Relaxed structures: Imma Zn2SnO4(101) [spinel (111)] on Fm-3m Ar(111)

2 cells of Zn2SnO4(101) on 6 of Ar(111), with [1-1-1] along [1-21]; the film is strained by +4.3% and +1.7% in the plane and −2.4% along its normal. The learned potential PET-MAD placed the film on the substrate, for up to three pairs of terminations. DFT then relaxed up to 6 Å on each side of the interface, with the rest of the substrate held and the rest of the film rigid, and the same atoms of each slab alone.

The interface (42 Ar, 80 O, 20 Sn and 40 Zn atoms), relaxed in r2SCAN+rVV10:
182
Lattice="0 6.3399 0 -10.981 0 0 0 0 57.6" pbc="T T F"
Ar -9.185 3.157 6.772
Ar -5.524 3.157 6.772
Ar -1.864 3.157 6.772
Ar -7.355 6.327 6.772
Ar -3.694 6.327 6.772
Ar -0.034 6.327 6.772
Ar -9.193 1.038 9.861
Ar -5.533 1.038 9.861
Ar -1.873 1.038 9.861
Ar -7.363 4.208 9.861
Ar -3.703 4.208 9.861
Ar -0.043 4.208 9.861
Ar -7.321 2.113 13.001
Ar -3.66 2.113 13.001
Ar 0 2.113 13.001
Ar -9.151 5.283 13.001
Ar -5.49 5.283 13.001
Ar -1.83 5.283 13.001
Ar -7.321 0 15.989
Ar -3.66 0 15.989
Ar 0 0 15.989
Ar -9.151 3.17 15.989
Ar -5.49 3.17 15.989
Ar -1.83 3.17 15.989
Ar -9.151 1.057 18.978
Ar -5.49 1.057 18.978
Ar -1.83 1.057 18.978
Ar -7.321 4.227 18.978
Ar -3.66 4.227 18.978
Ar 0 4.227 18.978
Ar -7.164 2.265 22.033
Ar -1.654 5.439 22.038
Ar -10.824 2.268 22.081
Ar -3.49 2.271 22.085
Ar -8.971 5.437 22.087
Ar -5.331 5.439 22.096
Ar -5.345 2.229 25.194
Ar -8.935 2.318 25.236
Ar -10.811 5.503 25.237
Ar -3.393 5.531 25.188
Ar -1.677 2.411 25.29
Ar -7.109 5.488 25.366
Zn -3.412 1.257 27.346
O -1.786 1.022 28.303
Zn -10.798 1.078 28.313
O -4.366 2.581 28.327
Zn -5.321 4.294 28.336
O -4.311 6.026 28.283
O -7.072 1.191 28.445
O -9.882 2.738 28.365
O -7.18 4.267 28.44
O -9.908 5.782 28.412
O -1.667 4.306 28.495
Zn -8.075 5.897 29.262
Sn -8.068 2.717 29.411
Sn -10.794 4.273 29.411
Sn -2.542 5.824 29.54
Sn -5.367 1.127 29.552
Zn -2.533 2.738 29.626
O -3.514 1.05 30.577
O -8.832 1.162 30.589
O -0.759 2.813 30.626
O -9.046 4.172 30.582
O -3.434 4.326 30.619
O -6.228 5.985 30.629
O -6.267 2.623 30.659
O -0.795 5.792 30.659
Zn -10.715 1.176 31.214
Zn -5.345 4.33 31.236
Zn -7.237 1.019 31.874
Zn -1.627 4.24 31.914
Zn -3.592 0.929 32.647
Zn -9.069 4.083 32.574
O -5.521 0.951 33.194
O -10.818 1.067 33.179
O -8.079 2.43 33.196
O -2.577 2.658 33.173
O -0.03 4.121 33.194
O -5.328 4.237 33.179
O -2.589 5.6 33.196
O -8.067 5.827 33.173
Sn -9.035 0.983 34.309
Zn -6.291 2.568 34.307
Sn -0.8 2.568 34.307
Sn -3.545 4.153 34.309
Sn -6.29 5.738 34.307
Zn -0.8 5.738 34.307
O -7.253 0.898 35.437
O -1.572 1.015 35.42
O -10.005 2.479 35.443
O -4.505 2.706 35.42
O -1.763 4.068 35.437
O -7.062 4.185 35.42
O -4.515 5.649 35.443
O -9.995 5.876 35.42
Zn -3.499 1.05 35.983
Zn -8.989 4.22 35.983
Zn -10.896 0.935 36.712
Zn -5.406 4.105 36.712
Zn -7.307 0.821 37.441
Zn -1.817 3.991 37.441
O -9.236 0.855 38.001
O -3.553 0.971 37.986
O -0.814 2.334 38.004
O -6.293 2.561 37.981
O -3.746 4.025 38.001
O -9.043 4.141 37.986
O -6.305 5.504 38.004
O -0.802 5.731 37.981
Sn -1.77 0.887 39.116
Zn -10.007 2.472 39.114
Sn -4.516 2.472 39.115
Sn -7.261 4.057 39.116
Sn -10.006 5.642 39.115
Zn -4.516 5.642 39.114
O -10.969 0.802 40.245
O -5.288 0.919 40.227
O -8.221 2.61 40.227
O -5.479 3.972 40.245
O -10.778 4.089 40.227
O -2.73 5.78 40.227
O -2.74 2.382 40.25
O -8.231 5.552 40.25
Zn -7.215 0.954 40.791
Zn -1.724 4.123 40.791
Zn -3.631 0.839 41.519
Zn -9.121 4.009 41.519
Zn -0.042 0.725 42.248
Zn -5.533 3.895 42.248
O -1.971 0.758 42.809
O -7.269 0.875 42.794
O -4.53 2.238 42.811
O -10.008 2.465 42.788
O -7.462 3.928 42.809
O -1.778 4.045 42.794
O -10.02 5.408 42.811
O -4.518 5.635 42.788
Sn -5.486 0.791 43.924
Sn -8.232 2.376 43.922
Zn -2.741 2.376 43.922
Sn -10.976 3.961 43.924
Zn -8.232 5.546 43.922
Sn -2.741 5.546 43.922
O -9.004 0.823 45.035
O -0.956 2.514 45.035
O -3.513 3.993 45.035
O -6.446 5.684 45.035
O -3.704 0.706 45.052
O -6.456 2.286 45.057
O -9.194 3.876 45.052
O -0.966 5.456 45.057
Zn -10.931 0.857 45.598
Zn -5.44 4.027 45.598
Zn -1.919 3.859 46.32
Zn -7.293 0.756 46.366
Zn -3.811 0.605 47.032
Zn -9.169 3.785 47.011
O -5.695 0.631 47.63
O -8.311 2.117 47.583
O -2.734 2.329 47.568
O -0.107 3.78 47.591
O -5.46 3.961 47.612
O -2.776 5.311 47.572
O -8.256 5.497 47.565
O -0.038 0.706 47.688
Zn -1.007 5.371 48.543
Sn -9.139 0.646 48.696
Sn -1 2.307 48.712
Sn -3.726 3.862 48.808
Sn -6.443 5.391 48.806
Zn -6.421 2.21 48.974
O -1.859 3.862 49.706
O -7.428 0.585 49.772
O -4.604 2.364 49.819
O -7.323 3.824 49.757
O -4.635 5.391 49.85
O -10.106 5.511 49.94
Zn -3.762 0.719 49.983
O -1.797 0.798 49.976
O -10.214 2.088 49.974
Zn -9.167 3.793 49.958
Zn -0.16 0.468 50.806

The strained slab of Imma Zn2SnO4(101) [spinel (111)] alone (80 O, 20 Sn and 40 Zn atoms), relaxed in r2SCAN+rVV10:
140
Lattice="0 6.3399 0 -10.981 0 0 0 0 38.4" pbc="T T F"
Zn -3.387 1.311 7.482
O -4.308 6.033 8.35
O -1.762 0.988 8.354
Zn -10.78 1.064 8.365
O -4.413 2.596 8.382
O -9.884 2.726 8.448
Zn -5.343 4.318 8.392
O -7.088 1.184 8.531
O -7.193 4.274 8.532
O -9.92 5.761 8.489
O -1.685 4.265 8.594
Zn -8.093 5.896 9.336
Sn -8.075 2.715 9.491
Sn -10.802 4.255 9.487
Sn -5.38 1.127 9.62
Sn -2.548 5.81 9.603
Zn -2.54 2.737 9.767
O -3.509 1.062 10.633
O -8.835 1.154 10.671
O -6.271 2.62 10.74
O -0.759 2.807 10.724
O -9.056 4.165 10.664
O -3.444 4.334 10.708
O -0.807 5.788 10.733
O -6.221 5.989 10.714
Zn -10.715 1.167 11.291
Zn -5.356 4.327 11.315
Zn -7.238 1.019 11.951
Zn -1.617 4.26 11.999
Zn -3.592 0.933 12.723
Zn -9.068 4.084 12.652
O -5.519 0.955 13.276
O -10.816 1.072 13.261
O -8.077 2.435 13.278
O -2.575 2.662 13.256
O -0.028 4.125 13.276
O -5.326 4.242 13.261
O -2.587 5.605 13.278
O -8.065 5.832 13.256
Sn -9.033 0.988 14.391
Zn -6.289 2.573 14.389
Sn -0.798 2.573 14.39
Sn -3.543 4.158 14.391
Sn -6.288 5.743 14.39
Zn -0.798 5.743 14.389
O -7.251 0.903 15.52
O -1.57 1.02 15.502
O -10.003 2.483 15.525
O -4.503 2.711 15.502
O -1.761 4.073 15.52
O -7.06 4.19 15.502
O -4.513 5.653 15.525
O -9.993 5.88 15.502
Zn -3.497 1.054 16.065
Zn -8.987 4.224 16.065
Zn -10.894 0.94 16.794
Zn -5.404 4.11 16.794
Zn -7.305 0.826 17.523
Zn -1.815 3.996 17.523
O -9.234 0.859 18.084
O -3.551 0.975 18.068
O -0.812 2.339 18.086
O -6.29 2.566 18.063
O -3.744 4.029 18.084
O -9.041 4.146 18.068
O -6.302 5.509 18.086
O -0.8 5.736 18.063
Sn -1.768 0.891 19.198
Zn -10.004 2.477 19.197
Sn -4.514 2.477 19.197
Sn -7.258 4.061 19.198
Sn -10.004 5.647 19.197
Zn -4.514 5.646 19.197
O -10.967 0.806 20.327
O -5.286 0.924 20.31
O -2.738 2.387 20.332
O -8.219 2.614 20.309
O -5.476 3.976 20.327
O -10.776 4.094 20.31
O -8.229 5.557 20.332
O -2.728 5.784 20.309
Zn -7.213 0.958 20.873
Zn -1.722 4.128 20.873
Zn -3.629 0.844 21.601
Zn -9.119 4.013 21.601
Zn -0.04 0.73 22.33
Zn -5.53 3.9 22.33
O -1.969 0.763 22.891
O -7.267 0.879 22.876
O -4.528 2.243 22.893
O -10.006 2.47 22.87
O -7.46 3.933 22.891
O -1.776 4.049 22.876
O -10.018 5.412 22.893
O -4.516 5.64 22.87
Sn -5.484 0.795 24.006
Sn -8.23 2.381 24.004
Zn -2.739 2.38 24.004
Sn -10.974 3.965 24.006
Zn -8.23 5.55 24.004
Sn -2.739 5.55 24.004
O -3.702 0.71 25.134
O -9.002 0.827 25.117
O -6.454 2.291 25.14
O -0.954 2.518 25.117
O -9.192 3.88 25.134
O -3.511 3.997 25.117
O -0.964 5.461 25.14
O -6.444 5.688 25.117
Zn -10.928 0.862 25.68
Zn -5.438 4.032 25.68
Zn -7.291 0.76 26.448
Zn -1.917 3.863 26.402
Zn -3.809 0.609 27.114
Zn -9.167 3.79 27.093
O -8.254 5.501 27.647
O -5.693 0.636 27.712
O -8.309 2.122 27.665
O -2.732 2.334 27.65
O -0.105 3.784 27.673
O -5.457 3.965 27.694
O -2.774 5.316 27.654
O -0.036 0.71 27.77
Zn -1.005 5.375 28.625
Sn -9.137 0.65 28.778
Sn -0.998 2.312 28.794
Sn -3.724 3.867 28.89
Sn -6.441 5.396 28.888
Zn -6.419 2.215 29.056
O -7.321 3.829 29.839
O -1.857 3.866 29.788
O -7.426 0.589 29.854
O -4.602 2.368 29.901
O -4.633 5.396 29.933
Zn -9.165 3.797 30.04
O -10.104 5.516 30.022
Zn -3.76 0.724 30.065
O -1.795 0.802 30.058
O -10.212 2.092 30.056
Zn -0.158 0.473 30.889
